Relaxed crystal structures

ZrF4 (P21/c), relaxed in r2SCAN:
{"group": "P2_1/c", "cell": {"a": 5.589, "b": 5.602, "c": 7.981, "beta": 105.92}, "sites": [["Zr", "4e", 0.2117, 0.1666, 0.1698], ["F", "4e", 0.0052, 0.0398, 0.7086], ["F", "4e", 0.1413, 0.6579, 0.5213], ["F", "4e", 0.3131, 0.2406, 0.4522], ["F", "4e", 0.4827, 0.0422, 0.7348]]}

K2ZrCl3F3 (P-3), relaxed in r2SCAN:
{"group": "P-3", "cell": {"a": 6.76, "c": 11.122}, "sites": [["K", "1a", 0, 0, 0], ["K", "1b", 0, 0, 0.5], ["K", "2d", "1/3", "2/3", 0.8797], ["Zr", "2d", "1/3", "2/3", 0.2024], ["F", "6g", 0.3118, 0.4222, 0.0902], ["Cl", "6g", 0.6359, 0.6493, 0.3191]]}

RbKZrCl3F3 (P-3), relaxed in r2SCAN:
{"group": "P-3", "cell": {"a": 6.878, "c": 11.512}, "sites": [["Rb", "1a", 0, 0, 0], ["Rb", "1b", 0, 0, 0.5], ["K", "2d", "1/3", "2/3", 0.8813], ["Zr", "2d", "1/3", "2/3", 0.1952], ["F", "6g", 0.3231, 0.4318, 0.0874], ["Cl", "6g", 0.6343, 0.6529, 0.3073]]}

Cs2KZrSF5 (I4mm), relaxed in r2SCAN:
{"group": "I4mm", "cell": {"a": 6.669, "c": 10.463}, "sites": [["Zr", "2a", 0, 0, 0], ["S", "2a", 0, 0, 0.2283], ["K", "2a", 0, 0, 0.5285], ["F", "2a", 0, 0, 0.7939], ["F", "8c", 0.2163, 0.2163, 0.9796], ["Cs", "4b", 0, 0.5, 0.2835]]}

Rb2KZrSeClF4 (I4mm), relaxed in r2SCAN:
{"group": "I4mm", "cell": {"a": 6.497, "c": 11.981}, "sites": [["Zr", "2a", 0, 0, 0], ["Se", "2a", 0, 0, 0.2088], ["K", "2a", 0, 0, 0.5074], ["Cl", "2a", 0, 0, 0.761], ["F", "8c", 0.2163, 0.2163, 0.9659], ["Rb", "4b", 0, 0.5, 0.3096]]}

Rb2KZrTeBrF4 (I4mm), relaxed in r2SCAN:
{"group": "I4mm", "cell": {"a": 6.542, "c": 13.157}, "sites": [["Zr", "2a", 0, 0, 0], ["Te", "2a", 0, 0, 0.2068], ["K", "2a", 0, 0, 0.5229], ["Br", "2a", 0, 0, 0.7661], ["F", "8c", 0.2143, 0.2143, 0.9682], ["Rb", "4b", 0, 0.5, 0.3303]]}

Rb2KZrSeIF4 (I4mm), relaxed in r2SCAN:
{"group": "I4mm", "cell": {"a": 6.629, "c": 12.563}, "sites": [["Zr", "2a", 0, 0, 0], ["Se", "2a", 0, 0, 0.1988], ["K", "2a", 0, 0, 0.4678], ["I", "2a", 0, 0, 0.7251], ["F", "8c", 0.2092, 0.2092, 0.959], ["Rb", "4b", 0, 0.5, 0.3129]]}

RbK2ZrTeBrF4 (I4mm), relaxed in r2SCAN:
{"group": "I4mm", "cell": {"a": 6.231, "c": 14.245}, "sites": [["Zr", "2a", 0, 0, 0], ["Te", "2a", 0, 0, 0.1919], ["Rb", "2a", 0, 0, 0.5608], ["Br", "2a", 0, 0, 0.7873], ["F", "8c", 0.2229, 0.2229, 0.9666], ["K", "4b", 0, 0.5, 0.3431]]}

K3ZrSeBrF4 (I4mm), relaxed in r2SCAN:
{"group": "I4mm", "cell": {"a": 6.384, "c": 12.161}, "sites": [["Zr", "2a", 0, 0, 0], ["Se", "2a", 0, 0, 0.2059], ["K", "2a", 0, 0, 0.4952], ["Br", "2a", 0, 0, 0.7483], ["F", "8c", 0.2175, 0.2175, 0.9602], ["K", "4b", 0, 0.5, 0.3134]]}

K3ZrSeBrF4 (I4mm), relaxed in SCAN:
{"group": "I4mm", "cell": {"a": 6.351, "c": 12.106}, "sites": [["Zr", "2a", 0, 0, 0], ["Se", "2a", 0, 0, 0.2067], ["K", "2a", 0, 0, 0.4952], ["Br", "2a", 0, 0, 0.7481], ["F", "8c", 0.2183, 0.2183, 0.9596], ["K", "4b", 0, 0.5, 0.3139]]}

K2NaZrSeBrF4 (I4mm), relaxed in SCAN:
{"group": "I4mm", "cell": {"a": 6.112, "c": 11.627}, "sites": [["Zr", "2a", 0, 0, 0], ["Se", "2a", 0, 0, 0.2124], ["Na", "2a", 0, 0, 0.4874], ["Br", "2a", 0, 0, 0.7312], ["F", "8c", 0.2291, 0.2291, 0.9606], ["K", "4b", 0, 0.5, 0.3106]]}

Rb4K2Zr2Se2BrClF8 (P4mm), relaxed in r2SCAN:
{"group": "P4mm", "cell": {"a": 6.524, "c": 12.093}, "sites": [["Zr", "1a", 0, 0, 0], ["Se", "1a", 0, 0, 0.2071], ["K", "1a", 0, 0, 0.5082], ["Cl", "1a", 0, 0, 0.7599], ["Zr", "1b", 0.5, 0.5, 0.5042], ["Se", "1b", 0.5, 0.5, 0.7105], ["K", "1b", 0.5, 0.5, 0.9946], ["Br", "1b", 0.5, 0.5, 0.2516], ["Rb", "2c", 0.5, 0, 0.3129], ["Rb", "2c", 0.5, 0, 0.8106], ["F", "4d", 0.2147, 0.2147, 0.964], ["F", "4d", 0.2851, 0.2851, 0.469]]}

Rb2KZrSeClF4 (Imm2), relaxed in r2SCAN:
{"group": "Imm2", "cell": {"a": 6.173, "b": 6.382, "c": 13.354}, "sites": [["Zr", "2a", 0, 0, 0], ["Se", "2a", 0, 0, 0.1877], ["Rb", "2a", 0, 0, 0.553], ["Cl", "2a", 0, 0, 0.7846], ["F", "8e", 0.2264, 0.2172, 0.9646], ["K", "2b", 0, 0.5, 0.3311], ["Rb", "2b", 0, 0.5, 0.8222]]}

Rb2KZrSeClF4 (P4mm), relaxed in r2SCAN:
{"group": "P4mm", "cell": {"a": 6.469, "c": 6.144}, "sites": [["Zr", "1a", 0, 0, 0], ["Se", "1a", 0, 0, 0.4026], ["K", "1b", 0.5, 0.5, 1.0067], ["Cl", "1b", 0.5, 0.5, 0.4982], ["F", "4d", 0.2119, 0.2119, 0.9108], ["Rb", "2c", 0.5, 0, 0.6075]]}
